Relaxed surfaces of PSnMgZn2N5 (P21)

Miller indices refer to the conventional cell with roughly a = 5.5 Å, b = 5.2 Å, c = 8.6 Å, beta = 109.2°. A slab's termination, or an adsorbate's site, needn't be the most stable one. Unless it was free, the lattice is the bulk crystal's, which may come from another functional.

A (10-2) slab (6 Mg, 30 N, 6 P, 6 Sn and 12 Zn atoms), relaxed in r2SCAN+rVV10:
60
Lattice="5.2316 0 0 0 11.512 0 0 0 25.2203" pbc="T T F"
N 0.665 1.208 7.227
Zn 2.54 1.546 7.411
Zn 5.14 2.911 7.744
N 3.256 3.345 7.752
N 0.616 10.13 7.843
Mg 2.608 10.052 7.77
P 0.068 0.131 8.283
N 3.64 0.133 8.284
N 0.549 6.749 8.331
Sn 2.536 6.621 8.454
N 3.192 8.48 8.937
Sn 0.023 8.601 9.007
P 2.624 3.65 9.204
N 1 3.677 9.246
N 3.193 5.173 9.738
Mg 0.029 5.353 9.737
N 0.609 0.431 9.855
Zn 2.639 0.511 10.014
N 3.238 2.534 10.328
Zn 0.054 2.267 10.397
N 0.605 8.784 11.019
Zn 2.631 9.041 11.008
Zn 0.026 10.792 11.374
Mg 2.633 5.993 11.611
N 3.222 10.875 11.593
N 0.557 6.161 11.653
N 3.594 7.685 12.107
P 5.222 7.682 12.137
Sn 2.593 2.741 12.262
N 0.548 2.819 12.275
N 3.164 4.571 12.946
Sn 5.209 4.65 12.958
N 0.978 11.218 13.113
P 2.607 11.221 13.083
N 3.173 1.23 13.567
Mg 0.017 1.398 13.61
N 0.606 8.028 13.627
Zn 2.641 8.111 13.846
Zn 0.016 9.862 14.212
N 3.221 10.118 14.201
Zn 2.67 5.124 14.823
N 0.622 4.857 14.892
Zn 0.023 6.88 15.206
N 3.224 6.96 15.365
Mg 2.645 2.038 15.483
N 0.578 2.218 15.482
P 0.008 3.741 16.017
N 3.616 3.714 15.975
Sn 2.638 10.302 16.214
N 0.576 10.423 16.283
Sn 5.152 0.77 16.766
N 3.165 0.642 16.889
N 1.024 7.257 16.936
P 2.684 7.26 16.938
N 3.232 8.773 17.377
N 0.64 4.046 17.469
Zn 2.525 4.48 17.476
Mg 5.223 8.851 17.45
Zn 5.156 5.845 17.809
N 3.28 6.183 17.994

A (10-1) slab (4 Mg, 20 N, 4 P, 4 Sn and 8 Zn atoms), relaxed in r2SCAN+rVV10:
40
Lattice="5.2316 0 0 0 8.5276 0 0 0 24.588" pbc="T T F"
Sn 2.656 5.904 6.866
N 0.767 5.585 7.843
Zn 5.143 3.832 8.048
N 3.222 4.243 8.254
N 0.576 2.098 8.552
Zn 2.453 2.488 8.689
Mg 5.23 7.133 8.861
N 3.245 6.758 8.976
N 1.063 5.359 9.387
P 2.743 5.276 9.452
N 3.57 1.601 10.038
P 5.216 1.644 10.003
N 0.552 0.05 10.247
Mg 2.634 8.334 10.201
N 3.209 4.705 10.917
Zn 0.035 4.5 10.974
N 0.574 2.588 11.25
Zn 2.601 2.706 11.446
Sn 5.193 7.762 12.054
N 3.139 7.752 12.151
N 0.524 5.829 12.437
Sn 2.577 5.819 12.534
Zn 5.217 2.347 13.142
N 3.19 2.465 13.338
Zn 2.651 0.554 13.614
N 0.594 0.349 13.671
N 3.168 5.003 14.341
Mg 0.019 5.247 14.387
N 0.955 3.452 14.55
P 2.6 3.41 14.585
P 0.127 8.305 15.136
N 3.679 8.222 15.201
N 0.629 6.823 15.612
Mg 2.615 6.448 15.727
Zn 5.068 2.565 15.899
N 3.192 2.956 16.035
N 0.607 0.811 16.334
Zn 2.527 1.221 16.54
N 3.383 7.996 16.744
Sn 0.041 7.677 17.722

A (101) slab (6 Mg, 30 N, 6 P, 6 Sn and 12 Zn atoms), relaxed in r2SCAN+rVV10 with the first 24 atoms held:
60
Lattice="5.2316 0 0 0 11.5836 0 0 0 25.8894" pbc="T T F"
Mg 0.034 1.08 10.881
Zn 2.653 6.176 10.997
N 3.181 0.971 11.056
N 0.613 6.241 11.238
Sn 5.213 4.298 11.51
N 3.162 4.273 11.578
Zn 2.632 9.011 11.867
N 0.611 8.834 11.955
N 3.602 7.334 12.349
P 5.226 7.364 12.337
N 0.986 0.53 12.57
P 2.61 0.499 12.583
N 3.226 10.613 12.964
Zn 0.016 10.436 13.052
N 0.547 3.591 13.341
Sn 2.597 3.566 13.41
N 3.228 1.623 13.682
Zn 0.038 1.687 13.923
N 0.565 6.892 13.863
Mg 2.65 6.783 14.038
Mg 0.034 5.012 14.718
Zn 2.653 10.108 14.833
N 3.181 4.903 14.893
N 0.613 10.172 15.074
Zn 2.592 2.14 7.47
N 0.672 2.299 7.465
Sn 0.008 0.321 7.553
N 3.165 0.282 7.614
N 0.669 4.894 8.2
Zn 2.559 5.057 8.266
P 0.053 3.441 8.493
N 3.625 3.447 8.461
N 0.987 8.195 8.772
Zn 0.04 6.497 9.078
N 3.291 6.716 9.065
P 2.492 8.091 9.091
N 0.545 11.251 9.467
Sn 2.595 11.266 9.487
N 3.269 9.314 9.801
N 0.535 2.936 10.061
Zn 0.056 9.405 10.081
Mg 2.651 2.848 10.237
N 3.156 8.192 15.416
Sn 5.207 8.243 15.396
N 0.64 1.164 15.756
Zn 2.639 1.372 15.785
N 3.616 11.288 16.209
P 0.029 11.284 16.251
N 1.003 4.415 16.468
P 2.661 4.427 16.465
Zn 5.19 2.752 16.644
N 3.284 2.968 16.741
N 0.571 7.555 17.26
Zn 5.18 5.709 17.449
Sn 2.647 7.56 17.377
N 3.256 5.578 17.483
N 0.61 10.832 17.679
Mg 2.608 10.682 17.866
Mg 5.174 9.111 18.491
N 3.183 8.953 18.705

A (100) slab (4 Mg, 20 N, 4 P, 4 Sn and 8 Zn atoms), relaxed in r2SCAN+rVV10 with the first 16 atoms held:
40
Lattice="5.2316 0 0 0 8.5599 0 0 0 23.9632" pbc="T T F"
Mg 0.034 8.513 10.348
N 0.565 2.017 10.427
Mg 2.65 1.842 10.535
N 3.181 8.338 10.456
Zn 0.016 5.548 11.29
N 3.226 5.747 11.291
P 2.61 7.231 11.609
N 0.986 7.264 11.611
N 3.162 2.495 12.402
Sn 5.213 2.548 12.352
Zn 2.653 4.457 12.735
N 0.613 4.407 12.98
N 3.228 7.743 13.095
Zn 0.038 7.693 13.339
Sn 2.597 1.042 13.723
N 0.547 1.095 13.672
N 3.129 0.742 7.095
Sn 5.118 0.808 7.269
Zn 2.57 2.518 7.749
N 0.647 2.624 7.792
N 3.213 5.894 7.922
Zn 5.066 5.936 8.357
Sn 2.633 7.72 8.413
N 0.568 7.84 8.403
P 0.013 3.125 9.268
N 3.617 3.095 9.262
Zn 2.645 4.878 9.531
N 0.632 4.603 9.577
N 3.614 4.813 14.519
P 0.034 4.814 14.552
Zn 2.616 6.482 14.726
N 0.623 6.369 14.761
Mg 0.045 1.838 15.63
N 0.601 3.766 15.627
N 3.165 1.569 15.72
Mg 2.581 3.62 15.745
Zn 5.164 7.379 16.261
P 2.473 0.259 16.466
N 3.258 7.473 16.458
N 0.957 0.4 16.781
